Relaxed structures: Pm-3m LaZn(110) on F-43m BP(110)

3 cells of LaZn(110) on 4 of BP(110), with [1-11] along [1-10]; the film is strained by −1.1% and −1.1% in the plane and +1.2% along its normal. The learned potential PET-MAD placed the film on the substrate, for up to three pairs of terminations. DFT then relaxed up to 6 Å on each side of the interface, with the rest of the substrate held and the rest of the film rigid, and the same atoms of each slab alone.

The interface (56 B, 15 La, 56 P and 15 Zn atoms), relaxed in r2SCAN+rVV10:
142
Lattice="6.4021 0 0 0 9.0539 0 0 0 48" pbc="T T F"
P 0.001 1.087 7.097
P 3.201 1.087 7.097
P 0.001 5.614 7.097
P 3.201 5.614 7.097
B 1.602 2.029 7.568
B 4.803 2.029 7.568
B 1.602 6.556 7.568
B 4.803 6.556 7.568
B 0 0.004 8.815
B 3.201 0.004 8.815
P 1.601 3.427 8.838
P 4.802 3.427 8.838
B 0 4.531 8.815
B 3.201 4.531 8.815
P 1.601 7.954 8.838
P 4.802 7.954 8.838
P 0.001 1.128 10.436
P 3.202 1.128 10.436
B 1.602 2.262 10.449
B 4.803 2.262 10.449
P 0.001 5.655 10.436
P 3.202 5.655 10.436
B 1.602 6.789 10.449
B 4.803 6.789 10.449
B 0 0 12.042
B 3.201 0 12.042
P 1.601 3.395 12.042
P 4.802 3.395 12.042
B 0 4.527 12.042
B 3.201 4.527 12.042
P 1.601 7.922 12.042
P 4.802 7.922 12.042
P 0 1.132 13.642
P 3.201 1.132 13.642
B 1.601 2.264 13.642
B 4.802 2.264 13.642
P 0 5.659 13.642
P 3.201 5.659 13.642
B 1.601 6.79 13.642
B 4.802 6.79 13.642
B 0 0 15.243
B 3.201 0 15.243
P 1.601 3.395 15.243
P 4.802 3.395 15.243
B 0 4.527 15.243
B 3.201 4.527 15.243
P 1.601 7.922 15.243
P 4.802 7.922 15.243
P 0 1.132 16.843
P 3.201 1.132 16.843
B 1.601 2.264 16.843
B 4.802 2.264 16.843
P 0 5.659 16.843
P 3.201 5.659 16.843
B 1.601 6.79 16.843
B 4.802 6.79 16.843
B 0 0 18.444
B 3.201 0 18.444
P 1.601 3.395 18.444
P 4.802 3.395 18.444
B 0 4.527 18.444
B 3.201 4.527 18.444
P 1.601 7.922 18.444
P 4.802 7.922 18.444
P 0 1.132 20.045
P 3.201 1.132 20.045
B 1.601 2.264 20.045
B 4.802 2.264 20.045
P 0 5.659 20.045
P 3.201 5.659 20.045
B 1.601 6.79 20.045
B 4.802 6.79 20.045
B 0 0 21.645
B 3.201 0 21.645
P 1.601 3.395 21.645
P 4.802 3.395 21.645
B 0 4.527 21.645
B 3.201 4.527 21.645
P 1.601 7.922 21.645
P 4.802 7.922 21.645
P 0.001 1.135 23.248
B 1.603 2.267 23.243
P 6.401 5.655 23.248
B 1.602 6.787 23.236
B 4.801 6.788 23.244
P 3.202 1.134 23.252
B 4.8 2.265 23.253
P 3.203 5.656 23.26
P 1.605 3.396 24.846
B 6.396 4.518 24.848
P 1.605 7.919 24.829
P 4.802 7.926 24.843
B 0.002 9.052 24.841
P 4.796 3.388 24.871
B 3.207 4.53 24.879
B 3.204 9.053 24.855
B 1.598 2.244 26.422
P 0.006 5.659 26.443
B 1.598 6.766 26.393
B 4.807 6.797 26.435
P 3.198 1.111 26.488
P 6.401 1.131 26.451
B 4.802 2.241 26.475
P 3.206 5.668 26.514
B 0.034 0.026 28.033
P 1.635 3.387 27.996
B 0.023 4.565 28.027
P 1.533 7.879 27.974
P 4.852 3.413 28.098
B 3.213 4.511 28.096
P 4.821 7.93 28.078
B 3.131 9.008 28.081
Zn 1.648 1.091 29.478
Zn 5.821 6.25 29.571
La 4.847 1.034 30.114
Zn 3.876 4.207 30.238
La 2.822 7.01 30.303
La 0.716 3.849 30.592
La 2.815 2.474 32.908
La 4.911 5.586 32.863
La 0.644 8.587 32.897
Zn 3.886 8.557 33
Zn 5.913 2.438 33.134
Zn 1.776 5.579 33.078
Zn 1.745 0.97 35.632
La 4.946 0.97 35.632
La 0.678 3.987 35.632
Zn 3.879 3.987 35.632
La 2.812 7.005 35.632
Zn 6.013 7.005 35.632
La 2.813 2.469 38.2
La 4.947 5.487 38.2
La 0.678 8.505 38.2
Zn 6.019 2.476 38.427
Zn 1.751 5.494 38.427
Zn 3.885 8.511 38.427
Zn 1.766 0.956 40.759
Zn 3.901 3.974 40.759
Zn 6.035 6.991 40.759
La 4.965 0.957 40.958
La 0.697 3.975 40.958
La 2.831 6.993 40.958

The strained slab of Pm-3m LaZn(110) alone (15 La and 15 Zn atoms), relaxed in r2SCAN+rVV10:
30
Lattice="6.4021 0 0 0 9.0539 0 0 0 24" pbc="T T F"
La 4.938 0.993 6.67
La 0.649 4.018 6.695
La 2.831 7.022 6.695
Zn 1.74 0.989 6.891
Zn 3.853 3.987 6.902
Zn 6.031 7.047 6.906
Zn 5.957 2.487 9.211
Zn 1.719 5.534 9.214
Zn 3.886 8.57 9.215
La 2.756 2.511 9.441
La 4.919 5.52 9.439
La 0.677 8.537 9.443
Zn 1.721 1.005 12.003
La 4.922 1.005 12.003
La 0.654 4.023 12.003
Zn 3.855 4.023 12.003
La 2.788 7.041 12.003
Zn 5.989 7.041 12.003
La 2.788 2.504 14.57
La 4.922 5.522 14.57
La 0.654 8.54 14.57
Zn 5.994 2.511 14.798
Zn 1.726 5.529 14.798
Zn 3.86 8.547 14.798
Zn 1.742 0.991 17.13
Zn 3.876 4.009 17.13
Zn 6.01 7.027 17.13
La 4.941 0.993 17.329
La 0.673 4.011 17.329
La 2.807 7.028 17.329
